Relaxed structures from a DFT study of these cases:
- a regular Si-Si bond with added 2 F near the interface of SiO2 on Si(001) (model 2)
- a regular Si-Si bond near the interface of SiO2 on Si(001) (model 2)

They can include metastable forms and reference structures, such as a clean host or a free molecule. Learned potentials proposed many of the starting structures, and made any amorphous part.

A periodic cell (F2H6O84Si167, charge +2), relaxed in r2SCAN:
259
Lattice="12.1738 0 0 0 12.1738 0 0.0833 -0.0539 29.9199" pbc="T T T"
H 12.12 8.194 0.054
Si 9.058 6.974 0.21
Si 7.025 10.769 0.528
Si 4.09 5.259 0.657
O 7.841 7.961 0.659
Si 0.925 0.429 0.809
O 8.584 5.604 0.933
O 3.833 6.808 1.049
H 3.514 1.248 1.109
Si 10.046 3.029 1.079
Si 11.153 7.776 1.084
O 2.032 11.442 1.14
Si 4.9 1.776 1.204
Si 0.009 4.117 1.209
Si 10.9 11.666 1.251
Si 7.298 8.867 1.928
O 2.965 9.114 1.882
Si 6.134 0.071 2.198
Si 8.715 4.608 2.222
Si 1.115 2.354 2.287
Si 4.719 3.772 2.36
Si 3.518 7.663 2.401
Si 2.497 10.58 2.445
Si 9.9 1.17 2.469
Si 12.034 6.085 2.454
Si 10.975 9.675 2.454
Si 6.718 4.289 3.523
Si 5.569 8.015 3.491
Si 7.91 0.681 3.622
Si 9.013 9.21 3.61
Si 4.341 11.512 3.6
Si 2.938 3.02 3.664
Si 1.773 6.691 3.692
Si 10.252 5.477 3.811
Si 0.615 10.242 3.816
Si 11.626 1.834 3.859
Si 6.106 6.142 4.883
Si 3.654 1.176 4.957
Si 7.285 2.495 4.976
Si 2.37 4.852 5.032
Si 9.614 7.37 5.029
Si 4.916 9.726 4.998
Si 8.466 11.015 5.003
Si 10.949 3.674 5.144
Si 0.021 12.127 5.109
Si 1.196 8.445 5.15
Si 5.462 1.845 6.331
Si 4.264 5.493 6.289
Si 1.867 0.583 6.394
Si 9.086 3.054 6.409
Si 7.832 6.723 6.39
Si 11.473 7.908 6.415
Si 3.076 9.111 6.38
Si 6.679 10.375 6.389
Si 10.31 11.563 6.384
Si 0.595 4.29 6.466
Si 6.061 0.027 7.719
Si 9.716 1.216 7.743
Si 1.226 2.417 7.747
Si 4.849 3.67 7.696
Si 8.471 4.891 7.747
Si 3.646 7.285 7.719
Si 2.446 10.935 7.743
Si 12.116 6.108 7.795
Si 7.253 8.551 7.756
Si 10.91 9.754 7.758
Si 7.897 0.6 9.082
Si 11.566 1.8 9.097
Si 3.036 3.05 9.101
Si 6.653 4.265 9.101
Si 10.293 5.476 9.131
Si 1.801 6.735 9.099
Si 5.423 7.936 9.104
Si 9.088 9.142 9.106
Si 0.591 10.355 9.09
Si 4.246 11.595 9.091
Si 7.25 2.399 10.432
Si 10.927 3.619 10.443
Si 2.41 4.893 10.43
Si 6.043 6.111 10.444
Si 4.81 9.777 10.449
Si 12.186 -0.013 10.487
Si 3.624 1.213 10.481
Si 9.703 7.333 10.462
Si 1.186 8.556 10.48
Si 8.501 10.973 10.471
Si 5.452 1.796 11.839
Si 9.093 2.963 11.771
Si 0.581 4.268 11.779
Si 4.222 5.502 11.803
Si 7.867 6.753 11.791
Si 11.515 7.948 11.837
Si 2.989 9.22 11.842
Si 6.636 10.402 11.775
Si 10.365 11.527 11.839
Si 1.826 0.585 11.894
Si 8.422 4.826 13.01
Si 4.846 3.653 13.135
Si 12.111 6.085 13.126
Si 3.607 7.367 13.107
Si 7.252 8.624 13.129
Si 9.681 1.151 13.182
Si 1.233 2.483 13.151
Si 5.996 12.131 13.235
Si 10.959 9.739 13.291
Si 2.402 10.955 13.37
Si 10.216 5.425 14.392
Si 1.767 6.75 14.423
Si 11.58 1.834 14.472
Si 3.073 3.037 14.534
Si 6.687 4.256 14.468
Si 5.436 7.979 14.451
Si 7.857 0.492 14.555
Si 9.027 9.282 14.57
Si 0.55 10.363 14.79
Si 4.262 11.509 14.762
Si 9.097 7.158 15.498
Si 10.589 3.539 15.68
Si 2.655 5.03 15.695
Si 6.223 6.187 15.715
Si 7.398 2.426 15.751
Si 12.118 0.169 16.034
Si 3.685 1.287 15.996
Si 1.253 8.398 16.04
Si 4.892 9.576 16.116
Si 8.447 10.995 16.164
O 7.747 6.691 16.283
F 10.155 7.444 16.878
Si 4.295 6.047 17.061
Si 5.635 1.986 17.207
O 11.914 5.617 17.167
Si 10.079 0.239 17.274
Si 9.244 2.514 17.266
Si 11.833 7.234 17.344
Si 3.305 8.246 17.348
Si 1.8 0.854 17.355
Si 1.184 4.849 17.488
Si 6.761 9.941 17.57
O 5.533 3.375 18.048
O 6.123 0.849 18.247
H 2.155 11.871 18.214
Si 1.592 2.87 18.616
F 1.727 5.888 18.635
O 8.948 3.289 18.677
Si 4.412 4.361 18.686
O 3.116 3.401 18.93
O 11.53 7.617 18.856
O 3.056 8.56 18.934
O 10.428 9.988 18.893
Si 6.023 11.609 19.029
Si 7.364 8.393 19.398
Si 10.616 11.537 19.364
O 6.369 7.093 19.487
O 8.945 7.934 19.488
Si 10.437 8.552 19.626
O 4.515 11.453 19.601
O 12.142 11.794 19.862
O 0.761 2.852 19.987
O 4.936 4.934 20.094
Si 8.941 3.086 20.301
O 7.039 11.626 20.284
Si 3.023 8.348 20.554
H 7.089 9.19 20.61
O 9.637 11.862 20.61
O 8.04 1.805 20.655
O 10.452 2.758 20.746
Si 5.47 6.358 20.654
O 2.365 0.056 20.864
O 4.178 7.284 20.987
O 1.536 7.941 21.034
Si 3.706 11.316 21.001
Si 8.187 0.253 21.082
O 8.346 4.381 21.06
O 11.07 8.733 21.081
O 3.35 9.765 21.235
Si 0.794 12.1 21.243
Si 11.969 2.695 21.273
O 11.767 6.392 21.819
Si 0.113 7.922 21.816
O 0.177 1.264 21.911
O 6.417 5.982 21.91
O 4.629 11.781 22.228
Si 7.393 4.75 22.344
O 0.676 10.896 22.28
O 12.192 3.841 22.354
H 8.044 0.067 22.523
O 6.576 3.411 22.751
Si 12.01 5.306 22.985
O 0.181 8.606 23.285
O 8.268 5.201 23.626
Si 0.075 10.2 23.603
O 1.188 5.767 23.711
Si 4.631 0.032 23.79
O 4.973 1.601 23.807
O 10.734 10.743 23.786
Si 6.141 2.652 24.121
O 10.824 5.376 24.056
O 3.165 11.913 24.405
O 5.741 11.413 24.633
O 9.619 3.18 24.732
Si 9.46 4.794 24.655
O 7.388 1.858 24.797
O 8.232 10.653 24.779
O 5.611 6.372 24.943
O 6.346 8.891 24.949
O 0.977 10.547 24.9
O 3.265 5.184 25.008
Si 9.755 11.101 25.03
O 5.559 3.765 25.122
O 9.71 0.544 25.225
Si 1.684 5.39 25.191
Si 8.882 1.922 25.434
Si 6.753 10.399 25.357
Si 4.771 5.107 25.508
Si 2.415 11.001 25.506
O 0.983 3.974 25.598
Si 6.063 7.612 25.877
O 3.327 9.72 25.882
O 9.224 5.441 26.116
O 1.316 6.613 26.192
O 10.337 10.185 26.223
O 2.922 2.475 26.567
O 7.394 7.243 26.714
O 0.46 1.553 26.806
Si 1.379 2.912 26.765
O 4.877 7.924 26.929
O 2.19 11.782 26.899
O 8.78 2.242 27.011
O 6.688 10.546 26.987
O 4.748 5.191 27.123
H 3.624 2.656 27.201
Si 8.286 6.031 27.293
Si 3.744 9.005 27.285
O 12.035 8.5 27.487
Si 1.111 7.432 27.579
Si 11.153 9.875 27.571
Si 0.92 0.239 27.67
O 7.317 4.824 27.794
O 2.441 8.299 27.927
O 12.039 11.205 27.858
O 5.431 2.937 28.081
O 1.119 3.697 28.139
Si 5.776 4.528 28.162
O 5.5 0.308 28.253
O 4.423 10.064 28.32
Si 5.833 10.882 28.35
O 9.291 0.161 28.482
Si 8.877 1.729 28.524
O 9.159 6.616 28.529
O 0.923 6.289 28.73
O 10.022 9.794 28.759
Si 5.863 1.687 29.028
O 1.271 0.769 29.166
O 7.457 1.821 29.287
Si 1.303 4.794 29.286
O 9.872 2.661 29.393
O 5.486 5.14 29.622
Si 9.396 11.102 29.567
O 2.873 4.714 29.743

A periodic cell (F2H6O84Si167, charge +1, net moment 1 μB), relaxed in r2SCAN:
259
Lattice="12.1738 0 0 0 12.1738 0 0.0833 -0.0539 29.9199" pbc="T T T"
H 12.125 8.179 0.059
Si 9.068 6.949 0.201
Si 7.027 10.751 0.522
Si 4.105 5.24 0.654
O 7.851 7.931 0.659
Si 0.932 0.409 0.809
O 8.601 5.573 0.919
H 3.528 1.231 1.093
Si 10.064 3.006 1.081
O 3.837 6.786 1.055
Si 11.159 7.753 1.086
O 2.035 11.417 1.143
Si 4.914 1.759 1.199
Si 0.027 4.096 1.209
Si 10.905 11.644 1.25
Si 7.306 8.846 1.922
O 2.965 9.089 1.892
Si 6.14 0.049 2.198
Si 8.728 4.585 2.218
Si 1.129 2.331 2.292
Si 4.732 3.752 2.359
Si 3.525 7.639 2.408
Si 9.91 1.145 2.473
Si 12.045 6.062 2.456
Si 10.978 9.652 2.455
Si 2.501 10.558 2.45
Si 6.731 4.268 3.525
Si 5.578 7.993 3.498
Si 7.917 0.661 3.627
Si 9.015 9.187 3.616
Si 4.348 11.492 3.606
Si 2.953 2.998 3.67
Si 1.777 6.662 3.705
Si 10.261 5.451 3.814
Si 0.615 10.219 3.825
Si 11.637 1.81 3.865
Si 6.118 6.12 4.887
Si 3.668 1.154 4.969
Si 7.296 2.474 4.985
Si 2.381 4.823 5.046
Si 9.622 7.343 5.03
Si 4.92 9.703 5.003
Si 8.473 10.992 5.009
Si 0.029 12.101 5.122
Si 10.96 3.649 5.152
Si 1.201 8.419 5.157
Si 5.475 1.826 6.345
Si 4.273 5.477 6.301
Si 1.879 0.561 6.407
Si 9.098 3.03 6.421
Si 7.837 6.703 6.402
Si 11.472 7.885 6.426
Si 3.077 9.088 6.392
Si 6.685 10.355 6.396
Si 10.316 11.541 6.399
Si 0.6 4.263 6.482
Si 6.078 0.002 7.731
Si 4.862 3.656 7.707
Si 3.654 7.265 7.737
Si 9.726 1.191 7.764
Si 1.23 2.386 7.769
Si 8.489 4.871 7.755
Si 12.124 6.086 7.805
Si 7.262 8.53 7.764
Si 10.907 9.724 7.772
Si 2.451 10.905 7.761
Si 7.91 0.565 9.104
Si 11.569 1.776 9.132
Si 3.041 3.044 9.106
Si 6.669 4.244 9.109
Si 1.797 6.726 9.114
Si 5.434 7.92 9.12
Si 9.084 9.123 9.134
Si 0.584 10.341 9.104
Si 4.265 11.565 9.097
Si 10.297 5.465 9.151
Si 7.272 2.374 10.436
Si 2.399 4.881 10.444
Si 6.078 6.096 10.449
Si 3.637 1.192 10.459
Si 10.935 3.61 10.467
Si 9.707 7.314 10.493
Si 1.171 8.544 10.495
Si 4.846 9.756 10.482
Si 8.521 10.942 10.516
Si 12.166 12.12 10.53
Si 5.462 1.757 11.818
Si 9.095 2.941 11.787
Si 0.566 4.295 11.821
Si 4.238 5.487 11.776
Si 7.874 6.722 11.835
Si 2.985 9.223 11.825
Si 6.676 10.358 11.843
Si 1.841 0.588 11.866
Si 11.504 7.955 11.874
Si 10.356 11.486 11.931
Si 8.433 4.786 13.043
Si 1.224 2.462 13.133
Si 4.847 3.615 13.085
Si 3.606 7.352 13.06
Si 9.716 1.157 13.23
Si 12.045 6.104 13.188
Si 7.314 8.576 13.221
Si 2.429 10.975 13.341
Si 6.037 12.128 13.258
Si 10.935 9.681 13.412
Si 6.647 4.201 14.44
Si 1.779 6.787 14.389
Si 5.404 7.976 14.42
Si 11.591 1.865 14.487
Si 3.068 3.035 14.476
Si 10.138 5.41 14.464
Si 7.873 0.533 14.602
Si 9.048 9.118 14.794
Si 0.623 10.395 14.781
Si 4.287 11.508 14.756
Si 2.516 4.985 15.643
Si 6.042 6.11 15.641
Si 7.392 2.463 15.837
Si 10.953 3.685 15.828
Si 9.024 6.947 15.888
F 11.226 7.563 15.912
Si 12.169 0.197 16.029
Si 3.681 1.298 15.954
Si 1.606 8.544 15.977
Si 5.04 9.605 16.114
Si 8.528 11.028 16.18
O 7.469 6.613 16.291
Si 0.647 4.535 16.971
Si 4.137 6.008 17.024
Si 5.577 2 17.201
Si 9.337 2.64 17.195
Si 12.178 7.513 17.239
Si 10.128 0.327 17.259
Si 1.822 0.934 17.349
Si 3.495 8.301 17.322
F 9.613 6.609 17.35
Si 6.868 9.988 17.573
O 0.259 5.985 17.688
O 5.325 3.338 18.089
O 6.049 0.855 18.241
H 2.192 11.97 18.229
O 11.41 8.259 18.414
Si 1.485 3.015 18.514
O 9.106 3.383 18.656
Si 4.287 4.409 18.713
O 3.13 8.579 18.903
Si 6.058 11.622 19.027
O 2.908 3.62 19.059
O 9.938 10.224 19.177
Si 7.372 8.413 19.399
Si 10.516 11.713 19.422
O 6.353 7.133 19.501
O 8.93 7.911 19.53
Si 10.337 8.71 19.524
O 4.563 11.385 19.618
O 0.473 2.942 19.774
O 12.091 11.736 19.858
O 4.912 4.981 20.084
Si 8.91 3.228 20.262
O 7.095 11.72 20.27
O 7.898 2.004 20.538
Si 3.033 8.368 20.513
H 7.077 9.236 20.593
O 9.674 0.112 20.682
Si 5.455 6.394 20.653
O 2.363 0.068 20.791
O 1.54 7.896 20.916
O 11.127 8.716 20.918
O 10.33 2.902 20.954
O 8.271 4.526 20.992
O 4.173 7.324 21.007
Si 3.69 11.313 20.976
Si 8.139 0.492 21.055
Si 0.789 -0.033 21.179
Si 11.913 2.776 21.199
O 3.274 9.78 21.239
Si 0.122 7.928 21.705
O 0.202 1.344 21.781
O 11.769 6.407 21.79
O 6.356 6.021 21.95
O 4.591 11.782 22.221
O 0.154 3.884 22.277
Si 7.372 4.807 22.325
O 0.695 11.008 22.298
H 7.95 0.354 22.5
O 6.602 3.44 22.757
Si 12.044 5.317 22.94
O 0.205 8.646 23.163
O 8.275 5.231 23.605
Si 0.092 10.219 23.554
O 1.187 5.803 23.717
Si 4.626 0.04 23.774
O 4.987 1.606 23.784
O 10.743 10.731 23.775
O 10.843 5.329 24.003
Si 6.149 2.662 24.107
O 3.171 11.929 24.422
Si 9.468 4.796 24.617
O 5.741 11.415 24.613
O 9.605 3.181 24.72
O 7.378 1.863 24.813
O 8.236 10.651 24.76
O 5.618 6.371 24.947
O 6.348 8.892 24.939
O 0.989 10.511 24.877
O 3.264 5.192 25.013
Si 9.761 11.096 25.01
O 5.548 3.761 25.117
O 9.71 0.54 25.213
Si 1.682 5.397 25.185
Si 6.755 10.404 25.334
Si 8.882 1.92 25.424
Si 4.772 5.109 25.503
Si 2.415 10.99 25.491
O 0.993 3.972 25.591
Si 6.074 7.615 25.87
O 3.338 9.716 25.872
O 9.245 5.451 26.084
O 1.315 6.607 26.204
O 10.335 10.182 26.214
O 2.92 2.449 26.585
O 7.411 7.249 26.701
O 0.462 1.552 26.809
Si 1.383 2.91 26.76
O 4.893 7.927 26.93
O 2.175 11.758 26.891
O 8.805 2.232 27.008
O 6.693 10.55 26.968
O 4.751 5.188 27.121
H 3.634 2.689 27.185
Si 8.304 6.029 27.265
Si 3.754 9.005 27.275
O 12.043 8.501 27.492
Si 1.12 7.432 27.584
Si 11.151 9.872 27.561
Si 0.918 0.232 27.666
O 7.327 4.826 27.767
O 2.453 8.3 27.923
O 12.025 11.208 27.856
O 5.446 2.937 28.078
O 1.118 3.704 28.13
O 5.52 0.308 28.247
Si 5.79 4.528 28.152
O 4.431 10.069 28.31
Si 5.845 10.881 28.334
O 9.29 0.147 28.483
Si 8.892 1.719 28.519
O 9.17 6.601 28.517
O 0.942 6.291 28.743
O 10.02 9.781 28.75
Si 5.879 1.686 29.024
O 1.277 0.75 29.166
O 7.473 1.827 29.282
Si 1.317 4.79 29.285
O 9.895 2.637 29.394
O 5.502 5.136 29.616
Si 9.4 11.086 29.564
O 2.89 4.697 29.734

A periodic cell (F2H6O84Si167, charge +2), relaxed in HSE06:
259
Lattice="12.1738 0 0 0 12.1738 0 0.0833 -0.0539 29.9199" pbc="T T T"
H 12.093 8.174 0.072
Si 9.036 6.963 0.234
Si 7.027 10.763 0.545
Si 4.091 5.261 0.677
O 7.822 7.945 0.689
Si 0.922 0.423 0.831
O 8.578 5.594 0.96
Si 10.039 3.026 1.103
O 3.859 6.807 1.082
Si 11.131 7.767 1.107
H 3.513 1.24 1.162
Si 4.901 1.768 1.232
Si 12.171 4.116 1.232
O 2.031 11.446 1.168
Si 10.902 11.659 1.279
O 2.965 9.113 1.904
Si 7.293 8.865 1.95
Si 6.14 0.064 2.215
Si 8.715 4.604 2.249
Si 1.11 2.354 2.299
Si 4.724 3.769 2.374
Si 3.521 7.665 2.422
Si 9.903 1.166 2.489
Si 12.024 6.083 2.476
Si 10.973 9.668 2.476
Si 2.498 10.577 2.463
Si 6.717 4.286 3.542
Si 5.567 8.021 3.511
Si 7.911 0.679 3.638
Si 9.009 9.209 3.625
Si 4.343 11.51 3.611
Si 2.937 3.018 3.671
Si 1.769 6.691 3.702
Si 10.249 5.476 3.832
Si 0.614 10.237 3.829
Si 11.626 1.834 3.873
Si 6.106 6.143 4.893
Si 3.655 1.176 4.961
Si 7.284 2.493 4.989
Si 2.367 4.85 5.037
Si 9.61 7.372 5.042
Si 4.915 9.729 5.014
Si 8.465 11.014 5.016
Si 0.021 12.124 5.115
Si 10.949 3.672 5.156
Si 1.195 8.442 5.162
Si 5.46 1.843 6.336
Si 4.262 5.492 6.292
Si 1.866 0.581 6.395
Si 9.086 3.052 6.417
Si 7.829 6.724 6.399
Si 11.472 7.907 6.422
Si 3.075 9.11 6.387
Si 6.677 10.377 6.398
Si 10.31 11.562 6.388
Si 0.596 4.29 6.472
Si 6.059 0.028 7.723
Si 9.716 1.213 7.744
Si 1.227 2.415 7.746
Si 4.848 3.67 7.697
Si 8.47 4.891 7.75
Si 3.645 7.283 7.719
Si 2.445 10.936 7.744
Si 12.114 6.108 7.798
Si 7.25 8.551 7.76
Si 10.909 9.753 7.76
Si 7.895 0.598 9.078
Si 11.566 1.799 9.092
Si 3.035 3.049 9.098
Si 6.651 4.264 9.098
Si 10.292 5.477 9.13
Si 1.8 6.736 9.097
Si 5.421 7.936 9.101
Si 9.086 9.144 9.105
Si 0.589 10.356 9.087
Si 4.241 11.596 9.088
Si 7.249 2.396 10.423
Si 10.925 3.618 10.435
Si 2.412 4.894 10.422
Si 6.042 6.112 10.437
Si 4.807 9.779 10.44
Si 12.185 -0.012 10.481
Si 3.622 1.213 10.477
Si 9.702 7.335 10.456
Si 1.186 8.558 10.474
Si 8.502 10.974 10.466
Si 5.452 1.793 11.826
Si 9.09 2.96 11.755
Si 0.58 4.27 11.762
Si 4.224 5.503 11.793
Si 7.863 6.758 11.779
Si 11.514 7.952 11.828
Si 2.988 9.223 11.831
Si 6.632 10.405 11.761
Si 10.365 11.528 11.831
Si 1.822 0.584 11.887
Si 8.414 4.822 12.985
Si 1.232 2.489 13.135
Si 4.851 3.652 13.117
Si 12.115 6.085 13.107
Si 3.609 7.37 13.09
Si 7.247 8.629 13.112
Si 9.677 1.151 13.169
Si 5.993 12.13 13.222
Si 10.96 9.743 13.281
Si 2.401 10.953 13.358
Si 6.689 4.256 14.45
Si 10.206 5.436 14.352
Si 1.771 6.753 14.4
Si 5.435 7.983 14.434
Si 7.855 0.487 14.536
Si 11.58 1.836 14.453
Si 3.078 3.038 14.507
Si 9.02 9.291 14.547
Si 4.26 11.508 14.746
Si 0.554 10.359 14.778
Si 9.089 7.163 15.463
Si 10.528 3.534 15.638
Si 7.403 2.422 15.729
Si 2.674 5.035 15.657
Si 6.228 6.19 15.689
Si 12.127 0.175 16.012
Si 3.687 1.292 15.971
Si 1.26 8.388 16.024
Si 4.892 9.579 16.098
Si 8.442 10.995 16.143
O 7.749 6.692 16.254
F 10.178 7.435 16.82
Si 4.3 6.057 17.027
O 11.915 5.577 17.096
Si 10.088 0.222 17.243
Si 5.631 1.993 17.182
Si 1.806 0.87 17.335
Si 9.241 2.49 17.263
Si 11.838 7.193 17.311
Si 3.308 8.245 17.327
Si 1.2 4.845 17.437
Si 6.753 9.959 17.555
O 5.535 3.393 17.999
O 6.102 0.864 18.234
H 2.161 11.892 18.197
Si 1.611 2.887 18.595
F 1.707 5.91 18.569
O 8.952 3.256 18.673
Si 4.426 4.378 18.653
O 11.513 7.552 18.822
O 10.521 9.967 18.842
O 3.132 3.422 18.898
O 3.062 8.543 18.914
Si 6.017 11.628 19.018
Si 10.646 11.517 19.325
Si 7.371 8.421 19.383
O 6.385 7.12 19.488
O 8.953 7.976 19.452
Si 10.463 8.537 19.585
O 4.52 11.461 19.603
O 12.153 11.827 19.84
O 0.783 2.893 19.965
O 4.957 4.951 20.054
Si 8.964 3.081 20.302
O 7.04 11.646 20.263
Si 3.031 8.338 20.535
Si 5.486 6.365 20.638
H 7.108 9.223 20.592
O 9.64 11.804 20.552
O 8.104 1.784 20.684
O 10.486 2.808 20.729
O 2.37 0.048 20.86
O 8.343 4.366 21.049
O 4.189 7.282 20.971
O 1.548 7.929 21.02
O 11.091 8.713 21.04
Si 3.708 11.309 20.999
Si 8.216 0.221 21.064
O 3.351 9.758 21.208
Si 0.797 12.12 21.226
Si 12.001 2.732 21.254
O 11.778 6.399 21.836
Si 0.126 7.923 21.802
O 0.201 1.296 21.881
O 6.425 5.971 21.893
O 4.619 11.755 22.237
O 12.229 3.86 22.349
Si 7.396 4.739 22.334
O 0.641 10.928 22.266
H 8.088 -0.002 22.5
O 6.576 3.407 22.744
Si 12.015 5.312 22.999
O 0.187 8.63 23.257
O 8.271 5.185 23.615
Si 0.072 10.217 23.592
O 1.174 5.779 23.746
Si 4.64 0.019 23.793
O 4.989 1.584 23.79
O 10.731 10.742 23.803
Si 6.136 2.652 24.114
O 10.814 5.359 24.052
O 3.184 11.913 24.427
O 5.755 11.401 24.627
Si 9.451 4.794 24.664
O 7.383 1.878 24.807
O 9.612 3.185 24.767
O 8.236 10.636 24.804
O 0.988 10.559 24.876
O 3.25 5.198 25.029
O 5.601 6.37 24.953
O 6.345 8.884 24.969
Si 9.753 11.099 25.046
O 5.528 3.763 25.097
O 9.692 0.543 25.227
Si 1.672 5.4 25.223
Si 6.753 10.391 25.372
Si 8.873 1.922 25.453
Si 4.759 5.105 25.509
Si 2.411 11.009 25.513
O 0.975 3.986 25.634
Si 6.048 7.606 25.892
O 3.308 9.727 25.909
O 9.203 5.459 26.114
O 1.304 6.621 26.221
O 10.344 10.195 26.241
O 2.906 2.475 26.585
O 7.369 7.234 26.738
O 0.448 1.568 26.846
Si 1.371 2.92 26.795
O 4.854 7.918 26.929
O 2.167 11.795 26.897
O 8.774 2.221 27.032
O 6.675 10.551 26.997
O 4.751 5.173 27.122
H 3.613 2.647 27.212
Si 8.269 6.026 27.307
Si 3.734 9.004 27.302
O 12.033 8.511 27.513
Si 1.102 7.439 27.605
Si 11.15 9.884 27.592
Si 0.912 0.246 27.691
O 7.307 4.812 27.798
O 2.434 8.3 27.948
O 12.034 11.211 27.877
O 5.418 2.925 28.102
O 1.129 3.707 28.169
Si 5.768 4.514 28.17
O 5.486 0.296 28.283
O 4.428 10.049 28.338
Si 5.83 10.875 28.368
O 9.292 0.166 28.523
Si 8.867 1.726 28.549
O 9.132 6.605 28.552
O 0.914 6.296 28.753
O 10.021 9.803 28.776
Si 5.85 1.676 29.049
O 1.269 0.757 29.189
O 7.442 1.81 29.299
Si 1.294 4.805 29.315
O 9.848 2.666 29.421
O 5.47 5.131 29.623
Si 9.399 11.102 29.595
O 2.854 4.734 29.791
